Relaxed structures: P63/mmc Ru(0001) on Fd-3m SrPd2(100)

15 cells of Ru(0001) on 3 of SrPd2(100), with [11-20] along [001]; the film is strained by +0.5% and −3.3% in the plane and +0.8% along its normal. The learned potential PET-MAD placed the film on the substrate, for up to three pairs of terminations. DFT then relaxed up to 6 Å on each side of the interface, with the rest of the substrate held and the rest of the film rigid, and the same atoms of each slab alone.

The interface (Pd36Ru90Sr18), relaxed in r2SCAN+rVV10:
144
Lattice="5.5391 5.5391 0 -11.0782 5.5391 0 0 0 38.4" pbc="T T F"
Sr -0.002 0.005 7.397
Sr -5.541 5.544 7.397
Sr -0.002 5.544 7.397
Pd -4.115 2.771 8.492
Pd -1.429 2.77 8.495
Pd 1.424 2.771 8.492
Pd -6.968 8.309 8.495
Pd -4.115 8.31 8.492
Pd -1.429 8.309 8.495
Sr -8.311 5.542 9.539
Sr -2.772 5.542 9.539
Sr 2.768 5.542 9.539
Pd 0.001 1.378 10.381
Pd -5.537 4.167 10.379
Pd 0.002 4.167 10.379
Pd -5.539 6.917 10.381
Pd 0.001 6.917 10.381
Pd -5.537 9.707 10.379
Sr -2.77 2.773 11.423
Sr 2.769 2.773 11.423
Sr -2.77 8.312 11.423
Pd -9.694 5.541 12.365
Pd -6.922 5.542 12.366
Pd -4.155 5.541 12.365
Pd -1.383 5.542 12.366
Pd 1.384 5.541 12.365
Pd 4.156 5.542 12.366
Sr -5.54 2.772 13.372
Sr -0.005 2.778 13.365
Sr -5.536 8.307 13.368
Pd -8.32 4.16 14.321
Pd -2.758 4.166 14.327
Pd 2.786 4.173 14.285
Pd -8.327 6.91 14.287
Pd -2.782 6.915 14.325
Pd 2.777 6.919 14.321
Sr 0.001 0.006 15.296
Sr -5.541 5.533 15.3
Sr -0.004 5.552 15.302
Pd -4.131 2.774 16.238
Pd 1.429 2.827 16.186
Pd -6.977 8.268 16.188
Pd -1.41 8.315 16.241
Pd -1.369 2.771 16.259
Pd -4.177 8.288 16.262
Sr -8.3 5.387 17.513
Sr -2.783 5.55 17.523
Sr 2.761 5.677 17.53
Pd 0.236 1.423 18.088
Pd 0.074 4.147 18.123
Pd -5.689 6.932 18.148
Pd -5.733 9.668 18.062
Pd -5.47 4.123 18.176
Pd -0.055 6.969 18.151
Ru -3.071 2.014 20.425
Ru 1.355 3.124 20.377
Ru -1.219 3.854 20.415
Ru -3.803 4.599 20.422
Ru -6.382 5.349 20.384
Ru 0.624 5.688 20.386
Ru -9.013 6.106 20.435
Ru -1.917 6.45 20.424
Ru -4.499 7.201 20.427
Ru -7.103 7.931 20.378
Ru -0.116 8.29 20.449
Ru -2.684 9.018 20.427
Ru -0.496 1.257 20.47
Ru 3.248 4.938 20.457
Ru -5.253 9.79 20.486
Ru -0.121 2.772 22.499
Ru -2.714 3.505 22.492
Ru -5.292 4.262 22.504
Ru 1.727 4.604 22.488
Ru -7.873 4.992 22.482
Ru -0.856 5.344 22.493
Ru -10.456 5.731 22.523
Ru -3.438 6.09 22.476
Ru 3.548 6.464 22.506
Ru -6.029 6.84 22.487
Ru 0.991 7.198 22.501
Ru -8.602 7.576 22.475
Ru -1.599 7.943 22.504
Ru -4.163 8.677 22.515
Ru -6.764 9.409 22.516
Ru -0.485 1.277 24.635
Ru -3.065 2.011 24.642
Ru 1.371 3.115 24.63
Ru -1.222 3.857 24.627
Ru -3.799 4.597 24.642
Ru 3.212 4.965 24.637
Ru -6.388 5.339 24.627
Ru 0.63 5.701 24.623
Ru -8.965 6.077 24.635
Ru -1.957 6.444 24.628
Ru -4.539 7.179 24.639
Ru -7.125 7.917 24.63
Ru -0.108 8.292 24.629
Ru -2.691 9.031 24.638
Ru -5.275 9.764 24.641
Ru -0.125 2.767 26.805
Ru -2.71 3.505 26.805
Ru -5.295 4.244 26.805
Ru 1.721 4.613 26.805
Ru -7.88 4.982 26.805
Ru -0.864 5.352 26.805
Ru -10.465 5.721 26.805
Ru -3.449 6.09 26.805
Ru 3.567 6.459 26.805
Ru -6.034 6.829 26.805
Ru 0.983 7.198 26.805
Ru -8.618 7.567 26.805
Ru -1.602 7.936 26.805
Ru -4.187 8.675 26.805
Ru -6.772 9.414 26.805
Ru -0.484 1.279 28.966
Ru -3.069 2.017 28.966
Ru 1.362 3.125 28.966
Ru -1.223 3.863 28.966
Ru -3.808 4.602 28.966
Ru 3.208 4.971 28.966
Ru -6.393 5.34 28.966
Ru 0.623 5.71 28.966
Ru -8.978 6.079 28.966
Ru -1.962 6.448 28.966
Ru -4.546 7.187 28.966
Ru -7.131 7.925 28.966
Ru -0.115 8.295 28.966
Ru -2.7 9.033 28.966
Ru -5.285 9.772 28.966
Ru -0.133 2.774 31.038
Ru -2.718 3.513 31.038
Ru -5.303 4.251 31.038
Ru 1.714 4.62 31.038
Ru -7.888 4.99 31.038
Ru -0.872 5.359 31.038
Ru -10.473 5.728 31.038
Ru -3.456 6.098 31.038
Ru 3.56 6.467 31.038
Ru -6.041 6.836 31.038
Ru 0.975 7.205 31.038
Ru -8.626 7.575 31.038
Ru -1.61 7.944 31.038
Ru -4.195 8.682 31.038
Ru -6.78 9.421 31.038

The strained slab of P63/mmc Ru(0001) alone (Ru90), relaxed in r2SCAN+rVV10:
90
Lattice="5.5391 5.5391 0 -11.0782 5.5391 0 0 0 24" pbc="T T F"
Ru -0.482 1.281 6.691
Ru -3.067 2.019 6.691
Ru 1.364 3.127 6.691
Ru -1.221 3.866 6.691
Ru -3.805 4.604 6.691
Ru 3.211 4.974 6.691
Ru -6.391 5.343 6.691
Ru 0.626 5.712 6.691
Ru -8.976 6.082 6.691
Ru -1.959 6.451 6.691
Ru -4.544 7.189 6.691
Ru -7.129 7.928 6.691
Ru -0.113 8.297 6.691
Ru -2.698 9.036 6.691
Ru -5.283 9.774 6.691
Ru -0.128 2.778 8.755
Ru -2.713 3.517 8.755
Ru -5.298 4.255 8.755
Ru 1.718 4.625 8.755
Ru -7.883 4.994 8.755
Ru -0.867 5.363 8.755
Ru -10.468 5.732 8.755
Ru -3.452 6.102 8.755
Ru 3.565 6.471 8.755
Ru -6.037 6.84 8.755
Ru 0.98 7.209 8.755
Ru -8.621 7.579 8.755
Ru -1.605 7.948 8.755
Ru -4.19 8.687 8.755
Ru -6.775 9.425 8.755
Ru -0.487 1.278 10.898
Ru -3.072 2.017 10.898
Ru 1.359 3.125 10.898
Ru -1.226 3.863 10.898
Ru -3.811 4.602 10.898
Ru 3.206 4.971 10.898
Ru -6.395 5.34 10.898
Ru 0.621 5.71 10.898
Ru -8.98 6.079 10.898
Ru -1.964 6.448 10.898
Ru -4.549 7.187 10.898
Ru -7.134 7.925 10.898
Ru -0.118 8.294 10.898
Ru -2.703 9.033 10.898
Ru -5.288 9.771 10.898
Ru -0.127 2.771 13.066
Ru -2.712 3.51 13.066
Ru -5.297 4.248 13.066
Ru 1.72 4.618 13.066
Ru -7.882 4.987 13.066
Ru -0.865 5.356 13.066
Ru -10.466 5.725 13.066
Ru -3.45 6.095 13.066
Ru 3.566 6.464 13.066
Ru -6.035 6.833 13.066
Ru 0.981 7.203 13.066
Ru -8.62 7.572 13.066
Ru -1.604 7.941 13.066
Ru -4.189 8.68 13.066
Ru -6.774 9.418 13.066
Ru -0.486 1.283 15.227
Ru -3.071 2.022 15.227
Ru 1.36 3.13 15.227
Ru -1.225 3.868 15.227
Ru -3.81 4.607 15.227
Ru 3.207 4.976 15.227
Ru -6.394 5.345 15.227
Ru 0.622 5.715 15.227
Ru -8.979 6.084 15.227
Ru -1.963 6.453 15.227
Ru -4.548 7.192 15.227
Ru -7.133 7.93 15.227
Ru -0.117 8.299 15.227
Ru -2.702 9.038 15.227
Ru -5.287 9.777 15.227
Ru -0.135 2.779 17.3
Ru -2.719 3.517 17.3
Ru -5.304 4.256 17.3
Ru 1.712 4.625 17.3
Ru -7.889 4.994 17.3
Ru -0.873 5.364 17.3
Ru -10.474 5.733 17.3
Ru -3.458 6.102 17.3
Ru 3.558 6.472 17.3
Ru -6.043 6.841 17.3
Ru 0.973 7.21 17.3
Ru -8.628 7.579 17.3
Ru -1.612 7.949 17.3
Ru -4.197 8.687 17.3
Ru -6.782 9.426 17.3

The interface (Pd36Ru90Sr18), relaxed in r2SCAN+rVV10:
144
Lattice="5.5391 5.5391 0 -11.0782 5.5391 0 0 0 36" pbc="T T F"
Pd -4.143 2.767 6.531
Pd -1.393 2.767 6.535
Pd 1.396 2.767 6.531
Pd -6.932 8.306 6.535
Pd -4.143 8.307 6.531
Pd -1.393 8.306 6.535
Sr -8.304 5.54 6.877
Sr -2.765 5.54 6.877
Sr 2.775 5.54 6.877
Pd 0.003 1.371 8.379
Pd -5.536 4.17 8.378
Pd 0.003 4.17 8.378
Pd -5.537 6.911 8.379
Pd 0.003 6.911 8.379
Pd -5.536 9.71 8.378
Sr -2.77 2.772 9.228
Sr 2.769 2.772 9.228
Sr -2.77 8.311 9.228
Pd -9.673 5.54 10.243
Pd -6.94 5.54 10.243
Pd -4.134 5.54 10.243
Pd -1.401 5.54 10.243
Pd 1.405 5.54 10.243
Pd 4.138 5.54 10.243
Sr -5.539 2.77 11.202
Sr 0 2.77 11.202
Sr -5.539 8.309 11.202
Pd -8.307 4.157 12.174
Pd -2.753 4.159 12.225
Pd 2.758 4.164 12.227
Pd -8.31 6.925 12.187
Pd -2.764 6.905 12.203
Pd 2.77 6.906 12.218
Sr -5.454 5.543 13.152
Sr 0.013 5.526 13.178
Sr 5.453 5.541 13.176
Pd -4.201 2.732 14.085
Pd -1.345 2.76 14.126
Pd 1.331 2.755 14.119
Pd -6.861 8.303 14.101
Pd -4.186 8.321 14.085
Pd -1.337 8.291 14.063
Sr -8.309 5.531 14.872
Sr -2.71 5.591 15.208
Sr 2.729 5.447 15.258
Pd -5.535 4.204 16.128
Pd -0.082 1.327 16.348
Pd -5.357 6.924 16.349
Pd 0.043 4.087 16.39
Pd -0.105 6.929 16.378
Pd -5.565 9.647 16.401
Sr -2.823 2.759 16.534
Sr -2.739 8.498 16.544
Sr -8.265 8.091 16.55
Ru -10.622 5.557 18.737
Ru -0.259 2.594 18.844
Ru -5.455 4.085 18.825
Ru 1.562 4.492 18.836
Ru -0.98 5.188 18.765
Ru -3.615 5.956 18.817
Ru -8.024 4.862 18.921
Ru 3.46 6.26 18.865
Ru -6.169 6.636 18.879
Ru 0.862 7.038 18.905
Ru -4.421 8.536 18.905
Ru -6.895 9.268 18.921
Ru -2.857 3.401 19.037
Ru -8.783 7.347 19.032
Ru -1.655 7.695 18.958
Ru 0.084 4.102 20.945
Ru -5.077 5.567 20.948
Ru -3.243 7.419 20.947
Ru 0.804 1.519 21.002
Ru -1.732 2.232 20.974
Ru -4.364 3 20.99
Ru 2.656 3.384 20.97
Ru -6.927 3.731 20.968
Ru -2.491 4.872 20.975
Ru 4.533 5.207 20.968
Ru 1.949 5.94 20.95
Ru -7.657 6.289 21.014
Ru -0.63 6.666 20.992
Ru -5.824 8.145 20.98
Ru -3.983 10.009 20.967
Ru -0.266 2.615 23.113
Ru -2.85 3.344 23.104
Ru -5.441 4.084 23.11
Ru 1.578 4.451 23.107
Ru -8.024 4.81 23.12
Ru -1.003 5.185 23.102
Ru -10.609 5.555 23.102
Ru -3.595 5.929 23.106
Ru 3.424 6.294 23.101
Ru -6.17 6.663 23.107
Ru 0.849 7.031 23.113
Ru -8.759 7.404 23.118
Ru -1.746 7.773 23.101
Ru -4.324 8.509 23.105
Ru -6.917 9.252 23.104
Ru 0.825 1.512 25.277
Ru -1.76 2.251 25.277
Ru -4.345 2.989 25.277
Ru 2.671 3.358 25.277
Ru -6.93 3.728 25.277
Ru 0.086 4.097 25.277
Ru -2.499 4.835 25.277
Ru 4.518 5.205 25.277
Ru -5.084 5.574 25.277
Ru 1.933 5.943 25.277
Ru -7.669 6.313 25.277
Ru -0.652 6.682 25.277
Ru -3.237 7.42 25.277
Ru -5.822 8.159 25.277
Ru -3.976 10.005 25.277
Ru -0.273 2.609 27.438
Ru -2.858 3.348 27.438
Ru -5.443 4.086 27.438
Ru 1.573 4.455 27.438
Ru -8.028 4.825 27.438
Ru -1.012 5.194 27.438
Ru -10.613 5.563 27.438
Ru -3.597 5.932 27.438
Ru 3.42 6.302 27.438
Ru -6.181 6.671 27.438
Ru 0.835 7.04 27.438
Ru -8.766 7.41 27.438
Ru -1.75 7.779 27.438
Ru -4.335 8.517 27.438
Ru -6.92 9.256 27.438
Ru 0.817 1.52 29.51
Ru -1.768 2.258 29.51
Ru -4.353 2.997 29.51
Ru 2.663 3.366 29.51
Ru -6.938 3.735 29.51
Ru 0.079 4.104 29.51
Ru -2.506 4.843 29.51
Ru 4.51 5.212 29.51
Ru -5.091 5.582 29.51
Ru 1.925 5.951 29.51
Ru -7.676 6.32 29.51
Ru -0.66 6.689 29.51
Ru -3.245 7.428 29.51
Ru -5.83 8.166 29.51
Ru -3.983 10.013 29.51

The interface (Pd36Ru90Sr18), relaxed in r2SCAN+rVV10:
144
Lattice="5.5391 5.5391 0 -11.0782 5.5391 0 0 0 38.4" pbc="T T F"
Pd -4.107 2.768 7.165
Pd 1.433 2.768 7.165
Pd -4.107 8.307 7.165
Sr -8.317 5.539 7.548
Sr -2.778 5.539 7.548
Sr 2.761 5.539 7.548
Pd -0.029 1.389 8.895
Pd -5.565 4.15 8.897
Pd -0.026 4.15 8.897
Pd -5.568 6.928 8.895
Pd -0.029 6.928 8.895
Pd -5.565 9.69 8.897
Sr -2.733 2.771 9.79
Sr -8.272 8.31 9.79
Sr -2.733 8.31 9.79
Pd -9.693 5.54 10.777
Pd -6.955 5.54 10.754
Pd -4.154 5.54 10.777
Pd -1.416 5.54 10.754
Pd 1.385 5.54 10.777
Pd 4.124 5.54 10.754
Sr -5.527 2.77 11.738
Sr 0.012 2.77 11.738
Sr -5.527 8.309 11.738
Pd -2.77 1.385 12.719
Pd -8.309 4.154 12.719
Pd -2.77 4.154 12.719
Pd 2.77 4.154 12.719
Pd -8.309 6.924 12.719
Pd -2.77 6.924 12.719
Sr -5.528 5.545 13.646
Sr 0.016 5.516 13.697
Sr -11.058 5.55 13.703
Pd -4.115 2.733 14.649
Pd -6.909 8.334 14.642
Pd -1.378 8.272 14.613
Pd -1.383 2.756 14.67
Pd 1.417 2.771 14.693
Pd -4.107 8.336 14.655
Sr -2.769 5.528 15.663
Sr 2.826 5.53 15.686
Sr -8.244 5.55 15.659
Pd -5.535 4.109 16.441
Pd -5.495 6.945 16.479
Pd 0.001 6.903 16.535
Pd 0.027 1.401 16.604
Pd -0.018 4.126 16.584
Pd -5.476 9.686 16.572
Sr -2.842 2.759 17.858
Sr -8.197 8.317 17.87
Sr -2.666 8.316 17.863
Pd -9.719 5.561 18.421
Pd 1.169 5.505 18.458
Pd -5.306 5.476 18.582
Ru -0.547 2.219 20.64
Ru -5.711 3.694 20.631
Ru -8.335 4.478 20.649
Ru -1.289 4.824 20.638
Ru 3.126 5.912 20.612
Ru -3.123 2.982 20.735
Ru 1.291 4.053 20.662
Ru -3.811 5.574 20.652
Ru -6.5 6.34 20.674
Ru 0.546 6.709 20.66
Ru -9.043 7.007 20.674
Ru -1.996 7.385 20.697
Ru -4.623 8.136 20.665
Ru -7.183 8.869 20.716
Ru -5.376 10.725 20.676
Ru 0.538 1.144 22.747
Ru -2.031 1.868 22.73
Ru 2.39 2.992 22.749
Ru -0.194 3.719 22.726
Ru -2.763 4.473 22.747
Ru -5.358 5.203 22.733
Ru 1.656 5.574 22.729
Ru -3.514 7.055 22.739
Ru -1.662 8.901 22.733
Ru -4.255 9.632 22.727
Ru -4.634 2.634 22.751
Ru 4.225 4.839 22.757
Ru -7.952 5.94 22.76
Ru -0.926 6.313 22.755
Ru -6.102 7.791 22.756
Ru -0.547 2.233 24.874
Ru -3.128 2.971 24.887
Ru -5.718 3.714 24.88
Ru 1.297 4.08 24.875
Ru -8.301 4.444 24.88
Ru -1.281 4.816 24.882
Ru -3.871 5.557 24.878
Ru 3.143 5.926 24.878
Ru -6.452 6.29 24.875
Ru 0.565 6.663 24.875
Ru -9.043 7.035 24.877
Ru -2.023 7.406 24.874
Ru -4.606 8.141 24.886
Ru -7.195 8.879 24.887
Ru -5.348 10.724 24.875
Ru 0.547 1.14 27.05
Ru -2.038 1.879 27.05
Ru -4.623 2.618 27.05
Ru 2.393 2.987 27.05
Ru -0.192 3.725 27.05
Ru -2.776 4.464 27.05
Ru 4.24 4.833 27.05
Ru -5.361 5.202 27.05
Ru 1.655 5.572 27.05
Ru -7.946 5.941 27.05
Ru -0.93 6.31 27.05
Ru -3.515 7.049 27.05
Ru -6.1 7.787 27.05
Ru -1.669 8.895 27.05
Ru -4.253 9.634 27.05
Ru -0.551 2.237 29.211
Ru -3.136 2.976 29.211
Ru -5.721 3.714 29.211
Ru 1.296 4.084 29.211
Ru -8.306 4.453 29.211
Ru -1.289 4.822 29.211
Ru -3.874 5.561 29.211
Ru 3.142 5.93 29.211
Ru -6.459 6.299 29.211
Ru 0.557 6.669 29.211
Ru -9.044 7.038 29.211
Ru -2.028 7.407 29.211
Ru -4.613 8.146 29.211
Ru -7.198 8.884 29.211
Ru -5.351 10.731 29.211
Ru 0.539 1.148 31.283
Ru -2.046 1.887 31.283
Ru -4.63 2.625 31.283
Ru 2.386 2.994 31.283
Ru -0.199 3.733 31.283
Ru -2.784 4.471 31.283
Ru 4.232 4.841 31.283
Ru -5.369 5.21 31.283
Ru 1.647 5.579 31.283
Ru -7.954 5.949 31.283
Ru -0.938 6.318 31.283
Ru -3.523 7.056 31.283
Ru -6.108 7.795 31.283
Ru -1.676 8.903 31.283
Ru -4.261 9.641 31.283
